Relaxed point defects in Ba7B4Se13 (C2/c)

Each is one defect in a periodic cell, named by the atoms that it adds and removes. Nearby atoms may have rearranged, and its site needn't be the most stable one. Unless it was free, the lattice is the bulk crystal's, which may come from another functional.

One Se vacancy (B8Ba14Se25, charge +2), relaxed in r2SCAN+rVV10:
47
Lattice="10.4999 0 -0.0031 -0.0214 0 10.5063 5.2499 -12.5033 -0.0015" pbc="T T T"
Se 11.538 -10.549 0.024
Se 11.038 -2.014 0.007
Se 4.188 -1.906 0.106
Ba 6.352 -4.297 0.316
Se 6.348 -7.592 0.648
B 6.396 -9.577 0.713
Ba 13.652 -8.173 1.413
Se 7.905 -10.439 1.589
Se 3.192 -4.844 1.617
B 3.3 -2.84 1.568
Se 7.863 -1.908 2.102
Ba 10.493 -12.461 2.623
Ba 5.252 -12.37 2.624
Ba 10.495 -3.959 2.622
Se 2.63 -1.919 3.149
Se 7.29 -4.834 3.622
Se 13.097 -10.443 3.654
B 7.188 -2.83 3.679
Ba 7.346 -8.172 3.82
B 4.108 -9.576 4.527
Se 4.159 -7.588 4.577
Ba 4.137 -4.298 4.938
Se 6.291 -1.903 5.141
Se 9.467 -10.545 5.213
Se 9.95 -2.012 5.225
Se 5.665 -10.484 5.265
Ba 11.681 -8.238 5.774
Se 11.484 -4.929 5.81
B 11.524 -2.929 5.915
B 8.608 -9.693 6.732
Se 8.537 -7.694 6.805
Ba 8.172 -4.351 6.775
Se 2.498 -1.997 6.789
Se 13.033 -10.628 7.438
Ba 5.236 -8.331 7.875
Se 5.234 -5.155 7.875
Ba 5.234 -0.233 7.874
Ba 10.479 -0.13 7.874
Se 7.928 -10.63 8.293
Se 12.445 -7.695 8.943
B 12.365 -9.694 9.008
Ba 2.294 -4.352 8.978
Se 7.965 -1.998 8.964
B 9.437 -2.93 9.838
Ba 9.298 -8.242 9.961
Se 9.468 -4.928 9.962
Se 4.816 -10.492 10.492

One Se vacancy (B8Ba14Se25, charge -2), relaxed in r2SCAN+rVV10:
47
Lattice="10.4999 0 -0.0031 -0.0214 0 10.5063 5.2499 -12.5033 -0.0015" pbc="T T T"
Se 4.712 -10.498 0.029
Se 11.003 -2.021 0.066
Se 4.239 -1.868 0.116
Ba 6.378 -4.309 0.359
Se 6.309 -7.63 0.622
B 6.314 -9.62 0.711
Se 7.824 -10.586 1.481
Ba 13.381 -8.195 1.495
Se 3.286 -4.791 1.643
B 3.378 -2.788 1.599
Se 7.864 -1.894 2.155
Ba 10.575 -12.24 2.624
Se 10.438 -7.395 2.604
Ba 10.486 -4.177 2.658
Ba 5.313 -12.245 2.76
Se 2.697 -1.893 3.185
Se 13.273 -10.557 3.729
Ba 7.428 -8.297 3.747
Se 7.214 -4.792 3.663
B 7.128 -2.797 3.711
B 4.507 -9.623 4.097
Se 4.261 -7.681 4.681
Ba 4.125 -4.353 4.965
Se 9.241 -10.671 5.227
Se 6.247 -1.877 5.185
Se 9.998 -1.94 5.297
Ba 11.548 -8.359 5.621
Se 11.493 -4.859 5.917
B 11.557 -2.874 6.01
Se 8.449 -7.647 6.794
Ba 8.184 -4.367 6.779
B 8.832 -9.646 6.908
Se 2.542 -1.97 6.893
Se 13.19 -10.609 7.283
Ba 10.446 -12.321 7.833
Ba 5.173 -8.309 7.93
Se 5.236 -5.103 7.913
Ba 10.452 -0.115 8.001
Se 7.696 -10.553 8.273
B 12.106 -9.685 8.704
Se 12.484 -7.679 8.861
Ba 2.279 -4.385 9.03
Se 7.927 -1.988 8.965
B 9.416 -2.918 9.825
Se 9.453 -4.899 9.894
Ba 9.402 -8.323 10.002
Se 11.596 -10.645 10.404

One Se vacancy (B8Ba14Se25, charge -1, atomic moments summing to 0.4 μB), loosely relaxed in r2SCAN+rVV10:
47
Lattice="10.4999 0 -0.0031 -0.0214 0 10.5063 5.2499 -12.5033 -0.0015" pbc="T T T"
Se 11.009 -2.003 0.055
Se 4.232 -1.847 0.122
Ba 6.375 -4.305 0.361
Se 6.281 -7.609 0.596
B 6.263 -9.601 0.778
Se 7.83 -10.576 1.471
Ba 13.49 -8.209 1.595
Se 3.274 -4.777 1.636
B 3.365 -2.78 1.605
Se 7.874 -1.892 2.145
Ba 10.6 -12.263 2.625
Se 10.452 -7.371 2.601
Ba 10.494 -4.171 2.657
Ba 5.279 -12.19 2.766
Se 2.684 -1.874 3.181
Se 13.226 -10.553 3.735
Ba 7.35 -8.288 3.709
Se 7.224 -4.793 3.661
B 7.139 -2.804 3.695
B 4.526 -9.608 4.069
Se 4.266 -7.651 4.717
Ba 4.131 -4.374 4.949
Se 6.252 -1.874 5.166
Se 9.305 -10.681 5.289
Se 9.989 -1.934 5.288
Ba 11.651 -8.27 5.462
Se 11.481 -4.866 5.94
B 11.535 -2.88 6.002
B 8.516 -9.688 6.764
Se 8.505 -7.705 6.803
Ba 8.151 -4.332 6.771
Se 2.522 -1.961 6.868
Se 13.112 -10.632 7.286
Ba 5.217 -0.138 7.849
Ba 5.189 -8.283 7.875
Se 5.241 -5.103 7.927
Ba 10.464 -0.091 7.965
Se 7.789 -10.565 8.338
B 12.397 -9.726 8.865
Se 12.451 -7.732 8.867
Ba 2.301 -4.364 9.048
Se 7.942 -1.964 8.965
B 9.43 -2.904 9.818
Se 9.463 -4.888 9.87
Ba 9.353 -8.213 10.196
Se 11.492 -10.662 10.319
Se 4.694 -10.492 10.483

One Ba vacancy (B8Ba13Se26, charge -2), relaxed in r2SCAN+rVV10:
47
Lattice="10.4999 0 -0.0031 -0.0214 0 10.5063 5.2499 -12.5033 -0.0015" pbc="T T T"
Se 4.144 -1.914 0.026
Ba 6.346 -4.24 0.342
Se 6.251 -7.603 0.645
B 6.299 -9.597 0.726
Ba 13.408 -8.186 1.484
B 3.331 -2.81 1.543
Se 7.762 -10.547 1.564
Se 3.289 -4.828 1.601
Se 7.889 -1.936 2.143
Ba 5.252 -12.417 2.624
Se 10.495 -7.335 2.617
Ba 10.496 -4.123 2.621
Se 2.597 -1.942 3.108
Se 7.19 -4.828 3.632
Se 13.227 -10.556 3.673
Ba 7.581 -8.178 3.748
B 7.15 -2.808 3.702
B 4.189 -9.596 4.505
Se 4.237 -7.599 4.569
Ba 4.136 -4.244 4.904
Se 6.33 -1.919 5.218
Se 5.767 -10.468 5.272
Se 9.981 -2.021 5.268
Se 9.474 -10.64 5.356
Ba 11.619 -8.23 5.524
Se 11.525 -4.891 5.925
B 11.561 -2.903 5.969
Ba 8.155 -4.35 6.743
B 8.621 -9.701 6.811
Se 2.533 -1.955 6.829
Se 8.548 -7.696 6.881
Se 13.086 -10.58 7.342
Ba 5.233 -8.312 7.871
Se 5.234 -5.149 7.87
Ba 5.233 -0.138 7.868
Ba 10.477 -0.085 7.863
Se 7.875 -10.583 8.39
B 12.346 -9.7 8.927
Se 12.43 -7.696 8.864
Se 7.931 -1.957 8.915
Ba 2.313 -4.349 9.007
Se 9.43 -4.89 9.848
B 9.4 -2.904 9.779
Ba 9.345 -8.229 10.205
Se 11.497 -10.639 10.385
Se 4.702 -10.482 10.478
Se 10.981 -2.013 10.469

One Ba vacancy (B8Ba13Se26, charge -1, atomic moments summing to 0.6 μB), loosely relaxed in r2SCAN+rVV10:
47
Lattice="10.4999 0 -0.0031 -0.0214 0 10.5063 5.2499 -12.5033 -0.0015" pbc="T T T"
Se 4.136 -1.924 0.021
Ba 6.347 -4.266 0.343
Se 6.259 -7.604 0.646
B 6.313 -9.599 0.718
Ba 13.422 -8.21 1.487
B 3.34 -2.85 1.528
Se 7.783 -10.547 1.551
Se 3.276 -4.846 1.59
Se 7.793 -1.861 2.191
Ba 5.265 -12.385 2.628
Se 10.503 -7.315 2.617
Ba 10.492 -4.11 2.618
Se 2.674 -1.906 3.074
Se 7.208 -4.834 3.62
Se 13.228 -10.556 3.678
Ba 7.579 -8.206 3.745
B 7.134 -2.839 3.719
B 4.19 -9.6 4.517
Se 4.236 -7.603 4.577
Ba 4.122 -4.28 4.896
Se 9.987 -2.018 5.243
Se 6.325 -1.94 5.231
Se 9.468 -10.634 5.345
Se 5.772 -10.47 5.278
Ba 11.617 -8.237 5.538
Se 11.524 -4.893 5.9
B 11.564 -2.905 5.953
B 8.616 -9.702 6.809
Ba 8.196 -4.36 6.75
Se 2.543 -1.967 6.809
Se 8.537 -7.694 6.882
Se 13.091 -10.577 7.344
Ba 5.239 -8.321 7.876
Se 5.223 -5.086 7.865
Ba 5.231 -0.089 7.864
Ba 10.478 -0.075 7.862
Se 7.876 -10.586 8.389
B 12.357 -9.7 8.932
Se 12.437 -7.694 8.875
Se 7.907 -1.967 8.937
Ba 2.262 -4.357 8.991
B 9.387 -2.9 9.793
Se 9.419 -4.886 9.867
Ba 9.353 -8.237 10.195
Se 11.509 -10.639 10.395
Se 4.714 -10.484 10.475
Se 10.964 -2.008 10.491

One B vacancy (B7Ba14Se26, charge -3), loosely relaxed in r2SCAN+rVV10:
47
Lattice="10.4999 0 -0.0031 -0.0214 0 10.5063 5.2499 -12.5033 -0.0015" pbc="T T T"
Se 4.253 -1.912 0.14
Ba 6.39 -4.356 0.464
Se 6.233 -7.667 0.582
B 6.295 -9.648 0.663
Se 7.806 -10.552 1.489
Ba 13.441 -8.162 1.459
B 3.34 -2.812 1.606
Se 3.198 -4.801 1.651
Se 8.224 -2.018 1.687
Ba 5.34 -12.485 2.554
Se 10.547 -7.478 2.599
Ba 10.353 -4.263 2.693
Ba 5.565 -0.186 2.73
Se 2.742 -1.881 3.197
Se 13.248 -10.58 3.609
Se 7.21 -5.111 3.624
Ba 7.553 -8.182 3.72
B 4.193 -9.623 4.505
Se 4.19 -7.645 4.563
Ba 4.346 -4.192 4.935
Se 9.983 -2.026 5.159
Se 9.455 -10.63 5.332
Se 5.749 -10.511 5.255
Se 6.245 -1.717 5.335
Ba 11.589 -8.201 5.526
Se 11.547 -4.89 5.918
B 11.54 -2.901 5.938
Ba 8.085 -4.233 6.653
B 8.599 -9.68 6.801
Se 2.475 -1.939 6.838
Se 8.548 -7.686 6.852
Se 13.029 -10.552 7.343
Ba 5.218 -8.34 7.845
Ba 10.386 -0.152 7.847
Ba 5.228 -0.199 7.861
Se 5.183 -5.172 7.952
Se 7.854 -10.571 8.361
Se 7.906 -1.893 8.843
B 12.322 -9.65 8.917
Se 12.419 -7.655 8.861
Ba 2.203 -4.292 9.034
Se 9.396 -4.733 9.992
Ba 9.317 -8.074 10.163
Se 11.446 -10.555 10.396
B 9.112 -2.532 10.369
Se 4.676 -10.527 10.471
Se 11.06 -1.891 10.452

One B vacancy (B7Ba14Se26, charge -2, atomic moments summing to 0.6 μB), loosely relaxed in r2SCAN+rVV10:
47
Lattice="10.4999 0 -0.0031 -0.0214 0 10.5063 5.2499 -12.5033 -0.0015" pbc="T T T"
Se 4.204 -1.897 0.101
Ba 6.351 -4.316 0.409
Se 6.213 -7.615 0.632
B 6.295 -9.6 0.709
Ba 13.38 -8.157 1.471
Se 7.799 -10.492 1.555
Se 3.208 -4.801 1.642
B 3.336 -2.811 1.591
Se 8.223 -2.006 1.664
Ba 5.351 -12.454 2.569
Se 10.491 -7.392 2.628
Ba 5.531 -0.152 2.591
Ba 10.426 -4.218 2.679
Se 2.745 -1.879 3.187
Se 13.233 -10.595 3.636
Ba 7.541 -8.092 3.742
Se 7.154 -4.856 3.733
B 4.197 -9.637 4.509
Se 4.184 -7.652 4.552
Ba 4.172 -4.298 4.968
Se 6.345 -1.998 5.094
Se 5.771 -10.499 5.247
Se 9.982 -2.018 5.195
Se 9.467 -10.658 5.299
Ba 11.583 -8.207 5.524
Se 11.501 -4.892 5.949
B 11.539 -2.9 5.951
B 8.627 -9.732 6.8
Ba 8.163 -4.292 6.798
Se 2.504 -1.956 6.83
Se 8.542 -7.729 6.857
Se 13.051 -10.577 7.341
Ba 5.277 -0.269 7.778
Ba 10.444 -0.127 7.848
Ba 5.228 -8.324 7.855
Se 5.195 -5.172 7.943
Se 7.923 -10.614 8.377
Se 7.916 -1.87 8.825
B 12.326 -9.682 8.913
Se 12.424 -7.688 8.863
Ba 2.202 -4.315 9.047
Se 9.378 -4.727 10.02
Ba 9.32 -8.08 10.197
Se 11.434 -10.597 10.374
B 9.113 -2.534 10.356
Se 4.701 -10.489 10.476
Se 11.052 -1.886 10.457

One interstitial Se atom (B8Ba14Se27, charge -2), loosely relaxed in r2SCAN+rVV10:
49
Lattice="10.4999 0 -0.0031 -0.0214 0 10.5063 5.2499 -12.5033 -0.0015" pbc="T T T"
Se 4.669 -10.519 0.063
Se 10.957 -2.06 0.128
Se 4.196 -1.697 0.269
Ba 6.293 -4.192 0.376
Se 6.185 -7.618 0.743
B 6.212 -9.597 0.803
Ba 13.369 -8.136 1.578
Se 7.696 -10.539 1.652
B 3.341 -2.674 1.734
Se 3.306 -4.685 1.799
Se 7.737 -1.762 2.106
Ba 15.715 -12.477 2.707
Ba 10.461 -12.185 2.709
Se 10.453 -7.472 2.7
Ba 10.46 -4.115 2.701
Se 2.687 -1.759 3.308
Se 7.104 -4.684 3.589
B 7.078 -2.674 3.677
Se 13.224 -10.542 3.754
Ba 7.55 -8.142 3.824
B 4.212 -9.6 4.601
Se 4.245 -7.62 4.632
Ba 4.125 -4.189 5.039
Se 6.222 -1.696 5.14
Se 9.966 -2.072 5.278
Se 5.751 -10.52 5.354
Se 11.743 -5.011 5.443
Se 9.446 -10.634 5.463
Ba 11.593 -8.183 5.656
B 11.358 -3.166 6.331
Ba 7.788 -4.221 6.639
B 8.552 -9.685 6.915
Se 2.536 -2.025 6.904
Se 8.483 -7.697 6.96
Se 13.051 -10.614 7.441
Ba 10.445 -0.288 7.947
Ba 5.197 -8.406 7.955
Se 5.207 -5.287 7.955
Se 10.449 -4.112 7.96
Ba 5.201 -0.225 7.952
Se 7.842 -10.613 8.471
B 12.345 -9.68 8.995
Se 12.423 -7.691 8.964
Se 7.868 -2.031 9.007
Ba 2.623 -4.227 9.281
B 9.544 -3.166 9.592
Ba 9.299 -8.169 10.25
Se 11.445 -10.627 10.445
Se 9.177 -5.004 10.494

One interstitial Se atom (B8Ba14Se27, charge -1, atomic moments summing to 0.6 μB), loosely relaxed in r2SCAN+rVV10:
49
Lattice="10.4999 0 -0.0031 -0.0214 0 10.5063 5.2499 -12.5033 -0.0015" pbc="T T T"
Se 4.679 -10.505 0.072
Se 10.984 -2.049 0.08
Se 4.194 -1.734 0.279
Ba 6.31 -4.206 0.353
Se 6.203 -7.609 0.727
B 6.234 -9.588 0.797
Ba 13.37 -8.131 1.591
Se 7.718 -10.529 1.65
Se 3.306 -4.702 1.844
B 3.341 -2.698 1.756
Se 7.778 -1.783 2.101
Ba 5.222 -12.438 2.706
Ba 10.461 -12.21 2.707
Se 10.459 -7.381 2.706
Ba 10.459 -4.085 2.701
Se 2.647 -1.781 3.317
Se 7.095 -4.7 3.553
B 7.071 -2.696 3.656
Se 13.215 -10.538 3.755
Ba 7.553 -8.134 3.814
B 4.198 -9.59 4.606
Se 4.229 -7.608 4.649
Ba 4.099 -4.212 5.059
Se 6.21 -1.738 5.13
Se 5.751 -10.5 5.344
Se 9.93 -2.051 5.324
Se 9.433 -10.647 5.451
Se 11.63 -4.99 5.504
Ba 11.588 -8.213 5.645
B 11.361 -3.092 6.307
Ba 7.782 -4.271 6.605
B 8.551 -9.691 6.907
Se 2.503 -2.049 6.942
Se 8.495 -7.702 6.958
Se 13.045 -10.622 7.442
Ba 5.2 -8.39 7.954
Se 5.205 -5.25 7.956
Se 10.446 -4.216 7.956
Ba 5.202 -0.21 7.955
Ba 10.446 -0.204 7.951
Se 7.854 -10.62 8.469
B 12.354 -9.688 9.005
Se 12.422 -7.698 8.964
Se 7.896 -2.049 8.966
Ba 2.622 -4.273 9.306
B 9.528 -3.094 9.616
Ba 9.319 -8.199 10.264
Se 9.256 -4.981 10.428
Se 11.471 -10.642 10.461

One interstitial Ba atom (B8Ba15Se26, charge +2), loosely relaxed in r2SCAN+rVV10:
49
Lattice="10.4999 0 -0.0031 -0.0214 0 10.5063 5.2499 -12.5033 -0.0015" pbc="T T T"
Se 4.845 -10.362 0
Ba 13.278 -12.493 0.069
Se 4.312 -1.772 0.161
Ba 6.391 -4.297 0.257
B 6.358 -9.474 0.83
Se 6.197 -7.519 0.779
Ba 13.334 -8.087 1.508
Se 3.322 -4.781 1.538
Se 7.826 -10.454 1.619
B 3.418 -2.803 1.566
Se 7.881 -1.962 2.295
Ba 10.542 -4.21 2.597
Se 10.444 -7.369 2.663
Ba 5.488 -12.405 2.819
Ba 10.356 -12.359 2.879
Se 2.682 -1.984 3.168
Se 13.217 -10.635 3.607
Se 7.118 -4.857 3.559
Ba 7.524 -8.115 3.8
B 7.062 -2.905 3.789
B 4.132 -9.61 4.492
Se 4.114 -7.643 4.573
Ba 4.102 -4.394 4.938
Se 9.95 -2.133 5.178
Se 5.714 -10.417 5.292
Se 6.24 -1.958 5.25
Se 9.323 -10.671 5.382
Ba 11.549 -8.3 5.56
Se 11.516 -4.985 5.921
B 11.51 -3.017 5.927
Ba 8.204 -4.603 6.608
Se 2.499 -2.032 6.734
B 8.508 -9.731 6.886
Se 8.504 -7.758 6.912
Se 12.937 -10.772 7.569
Ba 0.076 -0.117 7.618
Ba 4.946 -0.212 7.785
Ba 5.165 -8.294 7.88
Se 5.24 -5.144 7.878
Se 7.789 -10.594 8.461
Se 7.963 -2.19 8.549
Se 12.374 -7.7 8.844
B 12.177 -9.653 8.977
Ba 2.318 -4.323 8.976
B 9.438 -2.92 9.644
Se 9.535 -4.861 9.841
Ba 9.191 -7.989 10.198
Se 11.087 -10.419 10.438
Se 10.874 -1.856 10.427

One interstitial Ba atom (B8Ba15Se26, charge +1, atomic moments summing to 0.4 μB), relaxed in r2SCAN+rVV10:
49
Lattice="10.4999 0 -0.0031 -0.0214 0 10.5063 5.2499 -12.5033 -0.0015" pbc="T T T"
Se 4.871 -10.385 0.027
Ba 13.291 -12.5 0.078
Se 4.281 -1.786 0.156
Ba 6.379 -4.295 0.286
Se 6.21 -7.507 0.77
B 6.366 -9.471 0.876
Ba 13.385 -8.106 1.518
Se 3.304 -4.798 1.539
Se 7.883 -10.441 1.617
B 3.409 -2.821 1.573
Se 7.824 -1.949 2.298
Ba 10.513 -4.186 2.592
Se 10.462 -7.361 2.663
Ba 5.532 -12.334 2.802
Ba 10.345 -12.402 2.877
Se 2.652 -2 3.168
Se 13.226 -10.643 3.593
Se 7.129 -4.875 3.574
Ba 7.499 -8.121 3.786
B 7.013 -2.917 3.773
B 4.149 -9.614 4.474
Se 4.128 -7.638 4.579
Ba 4.094 -4.404 4.924
Se 9.944 -2.112 5.168
Se 5.727 -10.42 5.304
Se 6.213 -1.98 5.266
Se 9.357 -10.663 5.385
Ba 11.574 -8.297 5.554
Se 11.499 -4.976 5.924
B 11.496 -3.002 5.934
Ba 8.198 -4.584 6.61
Se 2.503 -2.029 6.728
B 8.522 -9.732 6.883
Se 8.503 -7.756 6.901
Se 12.949 -10.76 7.556
Ba 0.075 -0.124 7.616
Ba 4.964 -0.217 7.784
Ba 5.176 -8.314 7.896
Se 5.222 -5.145 7.885
Se 7.808 -10.602 8.457
Se 7.95 -2.167 8.526
Se 12.395 -7.697 8.852
B 12.193 -9.653 8.975
Ba 2.29 -4.305 8.981
B 9.422 -2.914 9.618
Se 9.505 -4.862 9.835
Ba 9.19 -8 10.198
Se 11.1 -10.419 10.428
Se 10.852 -1.854 10.433

One interstitial B atom (B9Ba14Se26, charge +3), loosely relaxed in r2SCAN+rVV10:
49
Lattice="10.4999 0 -0.0031 -0.0214 0 10.5063 5.2499 -12.5033 -0.0015" pbc="T T T"
Se 4.703 -10.475 0.014
B 9.059 -2.611 0.01
Se 9.361 -4.88 0.112
Ba 6.16 -4.313 0.1
Se 10.955 -1.999 0.11
Se 4.148 -1.796 0.1
Se 6.255 -7.6 0.646
B 6.293 -9.587 0.68
Ba 13.45 -8.129 1.422
Se 7.811 -10.517 1.49
B 3.426 -2.71 1.648
Se 3.358 -4.723 1.693
Se 8.035 -1.84 1.723
B 8.98 -5.738 1.833
Ba 10.515 -12.248 2.538
Se 10.173 -7.114 2.5
Ba 5.347 -12.293 2.669
Ba 10.977 -3.813 2.882
Se 7.684 -4.979 3.209
B 7.413 -2.987 3.161
Se 2.842 -1.763 3.257
Se 13.11 -10.487 3.631
Ba 7.347 -8.343 3.785
B 4.082 -9.584 4.537
Se 4.126 -7.594 4.544
Se 6.463 -2.199 4.622
Ba 4.049 -4.34 4.982
Se 9.431 -10.641 5.284
Se 5.607 -10.498 5.333
Se 9.984 -1.949 5.281
Ba 11.559 -8.205 5.625
Se 11.479 -4.855 6.051
B 11.536 -2.846 6.059
Ba 8.199 -4.396 6.613
B 8.547 -9.718 6.755
Se 8.464 -7.709 6.79
Se 2.527 -1.916 6.878
Se 13.016 -10.57 7.36
Se 5.241 -5.127 7.762
Ba 5.167 -8.343 7.87
Ba 5.241 -0.115 7.922
Ba 10.424 -0.104 7.968
Se 7.844 -10.624 8.319
B 12.336 -9.639 8.921
Se 12.382 -7.642 8.857
Se 7.94 -2.138 8.902
Ba 2.297 -4.301 9.047
Ba 9.264 -8.291 9.983
Se 11.506 -10.554 10.43

One interstitial B atom (B9Ba14Se26, charge +2, atomic moments summing to 0.5 μB), relaxed in r2SCAN+rVV10:
49
Lattice="10.4999 0 -0.0031 -0.0214 0 10.5063 5.2499 -12.5033 -0.0015" pbc="T T T"
Se 4.63 -10.523 0.009
Se 9.338 -4.879 0.047
B 9.124 -2.663 0.016
Ba 6.187 -4.33 0.118
Se 11.003 -1.967 0.13
Se 4.175 -1.801 0.103
Se 6.14 -7.632 0.609
B 6.215 -9.612 0.662
Ba 13.408 -8.123 1.423
Se 7.762 -10.517 1.461
B 3.426 -2.706 1.648
Se 3.364 -4.716 1.696
Se 8.044 -1.88 1.723
B 8.964 -5.789 1.814
Ba 10.514 -12.265 2.534
Se 10.307 -7.087 2.541
Ba 5.332 -12.328 2.669
Ba 10.94 -3.872 2.864
Se 7.71 -4.985 3.215
B 7.472 -3.008 3.211
Se 2.837 -1.765 3.255
Se 13.121 -10.492 3.642
Ba 7.399 -8.297 3.721
B 4.103 -9.576 4.525
Se 4.144 -7.589 4.531
Se 6.465 -2.186 4.637
Ba 4.068 -4.322 4.982
Se 9.436 -10.636 5.29
Se 5.636 -10.48 5.316
Se 9.994 -1.954 5.287
Ba 11.554 -8.179 5.599
Se 11.484 -4.848 6.071
B 11.548 -2.845 6.062
Ba 8.181 -4.379 6.635
B 8.548 -9.701 6.756
Se 8.459 -7.699 6.784
Se 2.543 -1.916 6.883
Se 13.012 -10.563 7.359
Se 5.222 -5.134 7.775
Ba 5.154 -8.326 7.864
Ba 5.251 -0.132 7.928
Ba 10.445 -0.119 7.977
Se 7.853 -10.6 8.329
Se 12.361 -7.636 8.846
B 12.31 -9.63 8.913
Se 7.988 -2.131 8.912
Ba 2.278 -4.28 9.072
Ba 9.214 -8.211 10.054
Se 11.449 -10.537 10.411

Se in place of one Ba atom (B8Ba13Se27, charge +2), relaxed in r2SCAN+rVV10:
48
Lattice="10.4999 0 -0.0031 -0.0214 0 10.5063 5.2499 -12.5033 -0.0015" pbc="T T T"
Se 6.295 -7.665 0.639
B 6.323 -9.64 0.704
Se 4.085 -4.808 1.387
Ba 13.522 -8.182 1.515
B 3.558 -2.934 1.467
Se 7.802 -10.608 1.56
Se 7.604 -1.988 2.096
Ba 15.696 -12.424 2.609
Se 10.603 -7.279 2.592
Ba 10.509 -12.264 2.695
Ba 10.211 -4.171 2.694
Se 2.592 -2.116 2.913
Se 13.244 -10.517 3.708
Ba 7.578 -8.131 3.701
B 7.02 -2.866 3.729
Se 7.151 -4.834 3.827
B 4.217 -9.574 4.587
Se 4.246 -7.578 4.695
Ba 4.083 -4.277 4.883
Se 6.218 -1.871 5.211
Se 5.805 -10.472 5.251
Se 9.431 -10.528 5.309
Se 9.986 -1.98 5.273
Ba 11.627 -8.176 5.562
Se 11.487 -4.882 5.982
B 11.547 -2.9 5.999
B 8.579 -9.61 6.811
Ba 8.263 -4.291 6.778
Se 2.569 -2.018 6.844
Se 8.52 -7.626 6.888
Se 13.138 -10.583 7.366
Ba 10.46 -12.452 7.708
Ba 0.083 -0.042 7.852
Ba 5.293 -8.386 7.957
Se 5.318 -4.9 8.197
Se 7.905 -10.548 8.382
B 12.42 -9.701 8.949
Se 12.493 -7.696 8.904
Ba 2.182 -4.449 9.044
Se 7.697 -1.933 9.107
B 9.153 -2.988 9.934
Se 8.736 -4.876 10.145
Se 6.06 -3.713 10.125
Ba 9.381 -8.221 10.219
Se 11.528 -10.649 10.392
Se 10.837 -2.193 10.435
Se 4.734 -10.559 10.48
Se 4.256 -1.891 10.45

Se in place of one Ba atom (B8Ba13Se27, charge +4), relaxed in r2SCAN+rVV10:
48
Lattice="10.4999 0 -0.0031 -0.0214 0 10.5063 5.2499 -12.5033 -0.0015" pbc="T T T"
Se 4.211 -1.804 0.131
Se 11.062 -2.022 0.227
Se 15.041 -10.928 0.359
Ba 6.402 -4.217 0.451
Se 6.233 -7.924 0.553
B 6.129 -9.858 0.67
Se 7.587 -11.012 1.381
Ba 13.424 -8.129 1.467
B 3.337 -2.714 1.596
Se 3.321 -4.686 1.781
Se 0.674 -0.155 1.884
Se 8.012 -1.83 2.218
Se 10.44 -7.583 2.54
Ba 10.637 -12.376 2.635
Ba 10.5 -4.239 2.801
Se 2.491 -1.714 3.1
Se 13.081 -10.512 3.672
Ba 7.502 -8.287 3.675
Se 7.269 -4.816 3.685
B 7.221 -2.818 3.701
B 4.144 -9.662 4.417
Se 4.292 -7.713 4.58
Se 5.558 -10.92 4.827
Ba 4.217 -4.316 5.063
Se 6.294 -1.859 5.142
Se 9.282 -10.639 5.291
Se 10.044 -1.968 5.255
Ba 11.531 -8.203 5.592
Se 11.546 -4.87 6.004
B 11.572 -2.89 6.028
Se 8.416 -7.648 6.73
B 8.482 -9.638 6.767
Ba 8.209 -4.211 6.846
Se 2.562 -1.931 6.843
Se 13.139 -10.547 7.378
Ba 5.229 -8.297 7.79
Ba 0.023 -0.053 7.837
Ba 5.186 -0.056 7.813
Se 5.361 -5.129 8.004
Se 7.812 -10.516 8.376
Se 12.512 -7.621 8.843
B 12.374 -9.61 8.9
Ba 2.468 -4.331 9.034
Se 7.89 -1.694 9.093
Ba 9.378 -7.992 9.933
Se 9.609 -4.58 9.968
B 9.246 -2.63 10.022
Se 11.398 -10.495 10.337

Se in place of one Ba atom (B8Ba13Se27, charge -2), loosely relaxed in r2SCAN+rVV10:
48
Lattice="10.4999 0 -0.0031 -0.0214 0 10.5063 5.2499 -12.5033 -0.0015" pbc="T T T"
Se 11.189 -2.023 0.042
Se 4.768 -10.52 0.061
Se 4.445 -1.76 0.379
Se 6.283 -7.576 0.642
B 6.316 -9.544 0.772
Ba 13.504 -8.109 1.506
Se 7.79 -10.495 1.649
Se 3.124 -4.756 1.589
B 3.367 -2.785 1.613
Se 7.852 -1.919 2.168
Ba 5.245 -12.475 2.63
Ba 10.386 -4.156 2.604
Ba 10.559 -12.328 2.748
Se 10.556 -7.415 2.671
Se 2.623 -1.85 3.173
Se 13.266 -10.533 3.696
B 7.174 -2.821 3.734
Ba 7.59 -8.075 3.785
Se 7.277 -4.793 3.807
B 4.262 -9.612 4.537
Se 4.288 -7.639 4.6
Ba 4.063 -4.27 4.685
Se 6.205 -1.873 5.174
Se 5.839 -10.511 5.252
Se 9.911 -1.995 5.317
Se 9.538 -10.66 5.443
Ba 11.673 -8.217 5.61
Se 11.4 -4.912 5.86
B 11.479 -2.936 5.968
Se 2.53 -2.061 6.778
B 8.688 -9.714 6.91
Se 8.586 -7.729 6.934
Ba 7.956 -4.18 7.032
Se 13.088 -10.675 7.39
Se 5.057 -5.565 7.354
Ba 0.159 -0.111 7.901
Ba 5.3 -8.591 7.957
Ba 5.286 -0.427 8.018
Se 8.025 -10.639 8.489
Se 12.476 -7.77 8.909
B 12.389 -9.763 8.96
Ba 2.272 -4.444 8.951
Se 5.324 -3.838 9.049
Se 8.2 -1.649 9.057
Se 9.429 -4.802 9.894
B 9.516 -2.825 9.855
Ba 9.369 -8.134 10.245
Se 11.511 -10.648 10.449
